Relaxed crystal structures

PaZnGa (P63/mmc), relaxed in r2SCAN:
{"group": "P6_3/mmc", "cell": {"a": 4.473, "c": 6.797}, "sites": [["Pa", "2a", 0, 0, 0], ["Zn", "2c", "1/3", "2/3", 0.25], ["Ga", "2d", "1/3", "2/3", 0.75]]}

GdZnAl (P63/mmc), relaxed in r2SCAN:
{"group": "P6_3/mmc", "cell": {"a": 4.492, "c": 7.213}, "sites": [["Gd", "2a", 0, 0, 0], ["Zn", "2c", "1/3", "2/3", 0.25], ["Al", "2d", "1/3", "2/3", 0.75]]}

VPtAl (P63/mmc), relaxed in r2SCAN:
{"group": "P6_3/mmc", "cell": {"a": 4.388, "c": 5.283}, "sites": [["V", "2a", 0, 0, 0], ["Pt", "2c", "1/3", "2/3", 0.25], ["Al", "2d", "1/3", "2/3", 0.75]]}

GdZnGa (P63/mmc), relaxed in r2SCAN:
{"group": "P6_3/mmc", "cell": {"a": 4.41, "c": 7.293}, "sites": [["Gd", "2a", 0, 0, 0], ["Zn", "2c", "1/3", "2/3", 0.25], ["Ga", "2d", "1/3", "2/3", 0.75]]}

MnPtGa (P63/mmc), relaxed in r2SCAN:
{"group": "P6_3/mmc", "cell": {"a": 4.328, "c": 5.581}, "sites": [["Mn", "2a", 0, 0, 0], ["Pt", "2c", "1/3", "2/3", 0.25], ["Ga", "2d", "1/3", "2/3", 0.75]]}

CoPtAl (Cmcm), relaxed in r2SCAN:
{"group": "Cmcm", "cell": {"a": 4.066, "b": 7.956, "c": 5.009}, "sites": [["Co", "4a", 0, 0, 0], ["Pt", "4c", 0, 0.3058, 0.25], ["Al", "4c", 0, 0.6232, 0.25]]}

TbZnAl (P63/mmc), relaxed in r2SCAN:
{"group": "P6_3/mmc", "cell": {"a": 4.438, "c": 7.296}, "sites": [["Tb", "2a", 0, 0, 0], ["Zn", "2c", "1/3", "2/3", 0.25], ["Al", "2d", "1/3", "2/3", 0.75]]}

ScPtAl (P63/mmc), relaxed in r2SCAN:
{"group": "P6_3/mmc", "cell": {"a": 4.413, "c": 6.077}, "sites": [["Sc", "2a", 0, 0, 0], ["Pt", "2c", "1/3", "2/3", 0.25], ["Al", "2d", "1/3", "2/3", 0.75]]}
